Relaxed surfaces of SiV2BeFe4 (P4/mmm)

Miller indices refer to the conventional cell with roughly a = 3.9 Å, c = 5.5 Å. A slab's termination, or an adsorbate's site, needn't be the most stable one. Unless it was free, the lattice is the bulk crystal's, which may come from another functional.

A (100) slab (3 Be, 12 Fe, 3 Si and 6 V atoms), relaxed in PBEsol with the first 8 atoms held:
24
Lattice="3.8818 0 0 0 5.4742 0 0 0 24.2646" pbc="T T F"
Si 0 0 11.162
Fe 1.941 1.384 11.162
V 0 2.737 11.162
Fe 1.941 4.091 11.162
V 1.941 0 13.103
Fe 0 1.384 13.103
Be 1.941 2.737 13.103
Fe 0 4.091 13.103
Si 0 0 7.179
V 0 2.737 7.288
Fe 1.941 1.325 7.364
Fe 1.941 4.149 7.364
V 1.941 0 9.203
Fe 0 1.402 9.209
Be 1.941 2.737 9.213
Fe 0 4.072 9.209
Si 0 0 15.065
Fe 1.941 1.364 15.055
V 0 2.737 15.05
Fe 1.941 4.11 15.055
Fe 0 1.459 16.904
Be 1.941 2.737 16.942
Fe 0 4.015 16.904
V 1.941 0 16.992

A (112) slab (6 Be, 24 Fe, 6 Si and 12 V atoms), relaxed in PBEsol:
48
Lattice="5.4898 0 0 0 7.7527 0 0 0 24.2721" pbc="T T F"
Si 0 3.865 7.164
V 2.745 3.917 7.302
Be 0 7.741 7.349
V 2.745 7.699 7.282
Fe 1.306 1.905 7.373
Fe 4.183 1.905 7.373
Fe 1.305 5.825 7.379
Fe 4.185 5.825 7.379
V 0 1.934 9.214
Si 2.745 1.917 9.21
Fe 1.39 3.878 9.223
Fe 4.1 3.878 9.223
V 0 5.782 9.225
Be 2.745 5.802 9.222
Fe 1.392 7.718 9.212
Fe 4.098 7.718 9.212
Fe 1.376 1.927 11.182
Fe 4.114 1.927 11.182
Be 0 3.852 11.172
V 2.745 3.852 11.16
Fe 1.373 5.78 11.166
Fe 4.117 5.78 11.166
Si 0 7.732 11.166
V 2.745 7.733 11.164
V 0 1.913 13.112
Be 2.745 1.913 13.1
Fe 1.369 3.838 13.091
Fe 4.121 3.838 13.091
V 0 5.785 13.109
Si 2.745 5.785 13.107
Fe 1.372 7.737 13.106
Fe 4.118 7.737 13.106
Fe 1.355 1.887 15.049
Fe 4.135 1.887 15.049
Be 0 7.716 15.05
V 2.745 7.736 15.047
Si 0 3.848 15.062
V 2.745 3.831 15.058
Fe 1.353 5.8 15.06
Fe 4.137 5.8 15.06
Fe 1.438 3.86 16.899
Fe 4.051 3.86 16.899
Be 2.745 5.776 16.923
Fe 1.44 7.692 16.893
Fe 4.05 7.692 16.893
V 0 1.848 16.97
V 0 5.819 16.99
Si 2.745 1.9 17.108

A (111) slab (10 Be, 40 Fe, 10 Si and 20 V atoms), relaxed in PBEsol:
80
Lattice="5.4898 0 0 0 12.2477 0 0 0 26.8285" pbc="T T F"
V 2.745 1.052 7.373
Be 0 1.145 7.497
Fe 1.347 11.699 7.99
Fe 4.142 11.699 7.99
Fe 1.413 5.559 8.089
Fe 4.077 5.559 8.089
Si 2.745 3.683 8.44
V 0 3.83 8.44
Si 0 9.774 8.373
V 2.745 9.762 8.511
Fe 1.391 1.869 9.078
Fe 4.099 1.869 9.078
Fe 1.283 7.91 9.114
Fe 4.207 7.91 9.114
Be 2.745 0.019 9.746
Be 0 6.083 9.823
V 2.745 6.126 9.761
V 0 12.224 9.754
Fe 1.39 10.394 10.331
Fe 4.1 10.394 10.331
Fe 1.356 4.272 10.356
Fe 4.133 4.272 10.356
Si 2.745 8.53 10.915
V 0 8.565 10.917
Si 0 2.426 10.952
V 2.745 2.455 10.952
Fe 1.374 0.585 11.57
Fe 4.116 0.585 11.57
Fe 1.369 6.7 11.597
Fe 4.121 6.7 11.597
V 0 4.874 12.206
Be 2.745 4.878 12.208
Be 0 11 12.185
V 2.745 10.993 12.175
Fe 1.373 3.051 12.813
Fe 4.117 3.051 12.813
Fe 1.376 9.177 12.792
Fe 4.114 9.177 12.792
V 0 1.203 13.414
Si 2.745 1.203 13.414
Si 0 7.326 13.414
V 2.745 7.326 13.414
Fe 1.376 5.476 14.036
Fe 4.114 5.476 14.036
Fe 1.373 11.601 14.015
Fe 4.117 11.601 14.015
Be 0 3.653 14.644
V 0 9.779 14.622
Be 2.745 9.775 14.62
V 2.745 3.66 14.653
Fe 1.369 7.953 15.231
Fe 4.121 7.953 15.231
Fe 1.374 1.82 15.258
Fe 4.116 1.82 15.258
V 0 6.087 15.911
Si 2.745 6.123 15.914
Si 0 12.226 15.877
V 2.745 12.198 15.877
Fe 1.39 4.259 16.498
Fe 4.1 4.259 16.498
Fe 1.356 10.381 16.472
Fe 4.133 10.381 16.472
Be 0 8.57 17.005
V 0 2.428 17.074
Be 2.745 2.386 17.082
V 2.745 8.526 17.067
Fe 1.283 6.743 17.715
Fe 4.207 6.743 17.715
Fe 1.391 0.536 17.75
Fe 4.099 0.536 17.75
V 2.745 4.891 18.317
V 0 10.823 18.388
Si 2.745 10.97 18.389
Si 0 4.878 18.455
Fe 1.413 9.094 18.739
Fe 4.077 9.094 18.739
Fe 1.347 2.953 18.838
Fe 4.142 2.953 18.838
Be 0 1.26 19.332
V 2.745 1.353 19.456

A (001) slab (3 Be, 12 Fe, 3 Si and 6 V atoms), relaxed in PBEsol with the first 8 atoms held:
24
Lattice="3.8818 0 0 0 3.8818 0 0 0 29.599" pbc="T T F"
Si 0 0 12.754
V 1.941 1.941 12.754
Fe 1.941 0 14.138
Fe 0 1.941 14.138
V 0 0 15.491
Be 1.941 1.941 15.491
Fe 1.941 0 16.845
Fe 0 1.941 16.845
Si 0 0 7.26
V 1.941 1.941 7.271
Fe 1.941 0 8.626
Fe 0 1.941 8.626
V 0 0 10.018
Be 1.941 1.941 10.024
Fe 1.941 0 11.353
Fe 0 1.941 11.353
Si 0 0 18.239
V 1.941 1.941 18.251
Fe 1.941 0 19.598
Fe 0 1.941 19.598
Be 1.941 1.941 20.918
V 0 0 21.048
Fe 1.941 0 22.181
Fe 0 1.941 22.181

A (101) slab (4 Be, 16 Fe, 4 Si and 8 V atoms), relaxed in PBEsol with the first 12 atoms held:
32
Lattice="3.8818 0 0 0 6.7109 0 0 0 26.4431" pbc="T T F"
Fe 1.941 1.091 11.229
Fe 0 4.471 11.247
Si 0 2.22 12.03
Be 1.941 5.575 12.03
Fe 1.941 3.349 12.83
Fe 0 6.68 12.813
V 1.941 1.097 13.613
V 0 4.453 13.613
Fe 0 2.226 14.413
Fe 1.941 5.557 14.396
Be 1.941 3.33 15.196
Si 0 6.685 15.196
V 0 2.17 7.392
V 1.941 5.662 7.424
Fe 1.941 3.321 8.148
Fe 0 0.015 8.159
Si 0 4.458 8.701
Be 1.941 1.118 8.833
Fe 0 2.206 9.604
Fe 1.941 5.602 9.639
V 1.941 3.355 10.459
V 0 6.683 10.473
Fe 1.941 1.104 15.944
Fe 0 4.439 15.967
V 0 2.226 16.812
V 1.941 5.553 16.844
Fe 0 0.008 17.581
Fe 1.941 3.29 17.608
Be 1.941 1.087 18.189
Si 0 4.439 18.37
Fe 0 2.113 18.921
Fe 1.941 5.633 18.952

A (113) slab (14 Be, 56 Fe, 14 Si and 28 V atoms), relaxed in PBEsol:
112
Lattice="5.4898 0 0 0 19.7764 0 0 0 25.1972" pbc="T T F"
Si 2.745 17.538 7.303
V 0 17.661 7.359
Fe 1.39 19.373 7.752
Fe 4.1 19.373 7.752
Fe 1.372 9.474 7.932
Fe 4.117 9.474 7.932
V 0 1.515 8.023
Be 2.745 1.513 8.077
Be 0 11.32 8.142
V 2.745 11.27 8.057
Fe 1.419 3.391 8.493
Fe 4.071 3.391 8.493
Fe 1.31 13.208 8.499
Fe 4.18 13.208 8.499
Si 2.745 5.33 8.684
Si 0 15.147 8.72
V 2.745 15.127 8.681
V 0 5.421 8.824
Fe 1.47 7.259 9.171
Fe 4.02 7.259 9.171
Fe 1.351 17.068 9.164
Fe 4.139 17.068 9.164
V 0 9.054 9.59
Be 0 18.988 9.569
V 2.745 18.985 9.556
Be 2.745 9.137 9.692
Fe 1.358 1.119 9.899
Fe 4.131 1.119 9.899
Fe 1.387 10.981 9.972
Fe 4.103 10.981 9.972
Si 0 3.043 10.3
V 2.745 3.053 10.297
V 0 12.905 10.326
Si 2.745 12.911 10.312
Fe 1.356 4.97 10.69
Fe 4.134 4.97 10.69
Fe 1.395 14.838 10.674
Fe 4.094 14.838 10.674
V 2.745 6.822 11.053
Be 0 6.85 11.056
V 0 16.69 11.054
Be 2.745 16.718 11.067
Fe 1.373 18.605 11.428
Fe 4.116 18.605 11.428
Fe 1.372 8.717 11.503
Fe 4.118 8.717 11.503
V 0 0.757 11.81
Si 2.745 0.758 11.814
Si 0 10.632 11.877
V 2.745 10.639 11.869
Fe 1.369 2.661 12.225
Fe 4.121 2.661 12.225
Fe 1.377 12.546 12.249
Fe 4.112 12.546 12.249
V 0 4.546 12.599
Be 2.745 4.546 12.599
Be 0 14.434 12.599
V 2.745 14.434 12.599
Fe 1.377 16.322 12.948
Fe 4.112 16.322 12.948
Fe 1.369 6.431 12.972
Fe 4.121 6.431 12.972
Si 0 18.236 13.32
V 2.745 18.229 13.328
V 0 8.335 13.388
Si 2.745 8.333 13.383
Fe 1.372 0.374 13.694
Fe 4.118 0.374 13.694
Fe 1.373 10.263 13.769
Fe 4.116 10.263 13.769
Be 0 2.242 14.141
V 2.745 2.27 14.144
V 0 12.178 14.143
Be 2.745 12.151 14.13
Fe 1.356 4.122 14.507
Fe 4.134 4.122 14.507
Fe 1.395 14.03 14.523
Fe 4.094 14.03 14.523
Si 0 6.048 14.897
V 2.745 6.038 14.9
V 0 15.963 14.872
Si 2.745 15.957 14.885
Fe 1.387 17.887 15.226
Fe 4.103 17.887 15.226
Fe 1.358 7.973 15.299
Fe 4.131 7.973 15.299
Be 2.745 19.731 15.505
V 0 0.037 15.607
Be 0 9.88 15.628
V 2.745 9.883 15.641
Fe 1.47 1.833 16.026
Fe 4.02 1.833 16.026
Fe 1.351 11.801 16.033
Fe 4.139 11.801 16.033
V 0 3.671 16.374
Si 2.745 3.762 16.513
Si 0 13.721 16.477
V 2.745 13.741 16.516
Fe 1.419 5.701 16.704
Fe 4.071 5.701 16.704
Fe 1.31 15.66 16.698
Fe 4.18 15.66 16.698
Be 2.745 7.579 17.12
Be 0 17.549 17.055
V 2.745 17.598 17.14
V 0 7.577 17.175
Fe 1.372 19.394 17.265
Fe 4.117 19.394 17.265
Fe 1.39 9.496 17.445
Fe 4.1 9.496 17.445
V 0 11.207 17.838
Si 2.745 11.33 17.895

A (110) slab (4 Be, 16 Fe, 4 Si and 8 V atoms), relaxed in PBEsol with the first 16 atoms held:
32
Lattice="5.4742 0 0 0 5.4898 0 0 0 24.1671" pbc="T T F"
Si 0 0 10.025
V 2.737 0 10.025
V 0 2.745 10.025
Be 2.737 2.745 10.025
Fe 1.384 1.372 11.397
Fe 4.091 1.372 11.397
Fe 1.384 4.117 11.397
Fe 4.091 4.117 11.397
V 0 0 12.77
Be 2.737 0 12.77
Si 0 2.745 12.77
V 2.737 2.745 12.77
Fe 1.384 1.372 14.142
Fe 4.091 1.372 14.142
Fe 1.384 4.117 14.142
Fe 4.091 4.117 14.142
Si 0 2.745 7.214
V 0 0 7.288
V 2.737 2.745 7.261
Be 2.737 0 7.42
Fe 1.386 1.378 8.595
Fe 4.088 1.378 8.595
Fe 1.386 4.111 8.595
Fe 4.088 4.111 8.595
Be 2.737 2.745 15.412
Si 0 0 15.609
V 2.737 0 15.578
V 0 2.745 15.586
Fe 1.442 1.445 16.759
Fe 4.032 1.445 16.759
Fe 1.442 4.044 16.759
Fe 4.032 4.044 16.759

A (211) slab (7 Be, 28 Fe, 7 Si and 14 V atoms), relaxed in PBEsol with the first 22 atoms held:
56
Lattice="6.7109 0 0 -2.22 7.428 0 0 0 26.1345" pbc="T T F"
V 5.588 1.693 10.999
V 4.478 5.407 10.999
Fe 3.337 1.026 11.408
Fe 2.251 4.725 11.417
Be 1.11 0.343 11.826
Si 0 4.057 11.826
Fe 4.46 3.39 12.235
Fe 3.374 7.089 12.244
V 2.233 2.707 12.654
V 1.123 6.421 12.654
Fe 0.006 2.025 13.072
Fe -1.129 5.754 13.063
Si 4.465 1.358 13.481
Be 3.355 5.072 13.481
Fe 2.214 0.69 13.89
Fe 1.129 4.389 13.899
V 6.698 0.008 14.308
V 5.588 3.722 14.308
Fe 3.337 3.054 14.717
Fe 2.251 6.753 14.727
Be 1.11 2.372 15.136
Si 0 6.086 15.136
Fe 1.395 0.387 7.512
V 4.415 3.439 7.767
V 3.564 7.085 7.779
Fe 2.35 2.633 8.16
Fe 1.09 6.496 8.183
Si 0.044 2.095 8.429
Be -1.078 5.731 8.561
Fe 4.552 1.383 8.875
Fe 3.419 5.062 8.871
V 1.115 4.407 9.171
V 2.273 0.718 9.424
Fe 5.574 3.72 9.711
Fe -2.217 7.418 9.736
Be 3.355 3.055 10.183
Si 2.238 6.738 10.169
Fe 1.104 2.383 10.601
Fe -0.011 6.063 10.595
Fe 4.487 5.414 15.547
Fe 5.601 1.717 15.565
V 3.322 1.038 15.992
V 2.247 4.713 15.977
Fe 1.041 0.35 16.352
Fe -0.03 4.031 16.397
Be 3.312 7.115 16.644
Si 4.435 3.381 16.937
Fe 2.182 2.698 17.242
Fe 1.097 6.405 17.247
V -1.1 5.743 17.626
V -0.057 2 17.654
Fe 4.36 1.206 17.892
Fe 3.245 5.233 17.873
Be 1.164 4.396 18.183
Si 2.102 0.659 18.446
Fe 4.344 7.355 18.531

A (210) slab (6 Be, 24 Fe, 6 Si and 12 V atoms), relaxed in PBEsol with the first 16 atoms held:
48
Lattice="5.4742 0 0 0 8.6801 0 0 0 24.1081" pbc="T T F"
Fe 1.384 2.604 10.752
Fe 4.091 2.604 10.752
Si 0 6.944 10.752
V 2.737 6.944 10.752
V 0 0.868 11.62
Be 2.737 0.868 11.62
Fe 1.384 5.208 11.62
Fe 4.091 5.208 11.62
Si 0 3.472 12.488
V 2.737 3.472 12.488
Fe 1.384 7.812 12.488
Fe 4.091 7.812 12.488
Fe 1.384 1.736 13.356
Fe 4.091 1.736 13.356
V 0 6.076 13.356
Be 2.737 6.076 13.356
Si 0 5.235 7.306
V 2.737 5.191 7.379
Fe 1.467 0.858 7.465
Fe 4.007 0.858 7.465
V 0 7.878 7.997
Fe 1.374 3.544 8.131
Fe 4.101 3.544 8.131
Be 2.737 7.807 8.227
Si 0 1.758 9.002
V 2.737 1.764 9.022
Fe 1.398 6.094 9.002
Fe 4.076 6.094 9.002
V 0 4.33 9.856
Be 2.737 4.343 9.868
Fe 1.361 8.653 9.872
Fe 4.113 8.653 9.872
Si 0 0.004 14.235
Fe 1.396 4.366 14.234
Fe 4.079 4.366 14.234
V 2.737 8.672 14.234
Be 2.737 2.617 15.014
V 0 2.588 15.102
Fe 1.36 6.915 15.144
Fe 4.114 6.915 15.144
Fe 1.439 0.846 15.977
Fe 4.035 0.846 15.977
V 2.737 5.071 16.058
Si 0 5.191 16.051
Fe 1.351 3.374 16.641
Fe 4.124 3.374 16.641
Be 2.737 7.834 16.623
V 0 7.976 16.731

A (201) slab (6 Be, 24 Fe, 6 Si and 12 V atoms), relaxed in PBEsol with the first 18 atoms held:
48
Lattice="3.8818 0 0 0 11.6162 0 0 0 25.536" pbc="T T F"
Fe 1.941 5.166 10.939
Fe 0 10.974 10.939
Be 1.941 0.634 11.391
V 0 6.442 11.391
Fe 0 1.91 11.843
Fe 1.941 7.718 11.843
V 1.941 3.214 12.306
Si 0 9.022 12.306
Fe 0 4.518 12.768
Fe 1.941 10.326 12.768
Be 1.941 5.793 13.22
V 0 11.602 13.22
Fe 1.941 1.261 13.673
Fe 0 7.069 13.673
Si 0 2.565 14.135
V 1.941 8.373 14.135
Fe 1.941 3.869 14.597
Fe 0 9.677 14.597
Fe 0 0.851 7.492
Be 1.941 2.009 7.898
V 0 7.7 7.884
Fe 0 3.192 8.243
Fe 1.941 9.007 8.322
Si 0 10.325 8.562
V 1.941 4.582 8.653
Fe 0 5.833 9.115
Fe 1.941 11.608 9.054
V 0 1.268 9.542
Be 1.941 7.068 9.531
Fe 1.941 2.615 10.042
Fe 0 8.335 9.985
Si 0 3.869 10.474
V 1.941 9.713 10.46
V 0 5.123 15.05
Be 1.941 10.948 15.043
Fe 0 0.567 15.492
Fe 1.941 6.421 15.519
V 1.941 1.922 16.003
Si 0 7.762 16.073
Fe 0 3.278 16.439
Fe 1.941 8.988 16.389
Be 1.941 4.468 16.807
V 0 10.311 16.891
Fe 0 5.718 17.244
Fe 1.941 11.579 17.265
V 1.941 7.006 17.643
Si 0 1.196 17.804
Fe 1.941 2.475 18.03

A (110) slab (8 Be, 32 Fe, 8 Si and 16 V atoms), relaxed in PBEsol:
64
Lattice="5.4898 0 0 0 10.9484 0 0 0 25.5395" pbc="T T F"
Fe 1.422 6.923 7.481
Fe 4.067 6.923 7.481
Fe 1.422 9.499 7.481
Fe 4.067 9.499 7.481
V 2.745 5.504 8.513
V 2.745 10.918 8.513
Si 0 0.008 8.565
Si 0 5.466 8.565
V 0 2.737 8.706
V 0 8.211 8.688
Be 2.745 8.211 8.798
Be 2.745 2.737 8.861
Fe 1.347 1.401 9.969
Fe 4.142 1.401 9.969
Fe 1.347 4.074 9.969
Fe 4.142 4.074 9.969
Fe 1.391 6.811 10.05
Fe 4.099 6.811 10.05
Fe 1.391 9.611 10.05
Fe 4.099 9.611 10.05
Si 2.745 0.023 11.401
Be 0 2.737 11.393
V 2.745 2.737 11.396
V 0 5.481 11.386
Si 2.745 5.451 11.401
Be 0 8.211 11.406
V 2.745 8.211 11.396
V 0 10.942 11.386
Fe 1.372 1.385 12.763
Fe 4.117 1.385 12.763
Fe 1.372 4.09 12.763
Fe 4.117 4.09 12.763
Fe 1.373 6.859 12.777
Fe 4.117 6.859 12.777
Fe 1.373 9.564 12.777
Fe 4.117 9.564 12.777
V 0 2.737 14.143
Be 2.745 2.737 14.134
Si 0 5.497 14.138
V 0 8.211 14.144
Be 2.745 8.211 14.147
Si 0 10.926 14.138
V 2.745 0.007 14.154
V 2.745 5.467 14.154
Fe 1.354 1.337 15.49
Fe 4.135 1.337 15.49
Fe 1.354 4.137 15.49
Fe 4.135 4.137 15.49
Fe 1.398 6.875 15.57
Fe 4.092 6.875 15.57
Fe 1.398 9.548 15.57
Fe 4.092 9.548 15.57
Be 0 2.737 16.741
Be 0 8.211 16.678
V 2.745 8.211 16.833
V 2.745 2.737 16.852
V 0 0.03 17.027
V 0 5.444 17.027
Si 2.745 5.482 16.974
Si 2.745 10.941 16.974
Fe 1.322 1.449 18.059
Fe 4.167 1.449 18.059
Fe 1.322 4.025 18.059
Fe 4.167 4.025 18.059
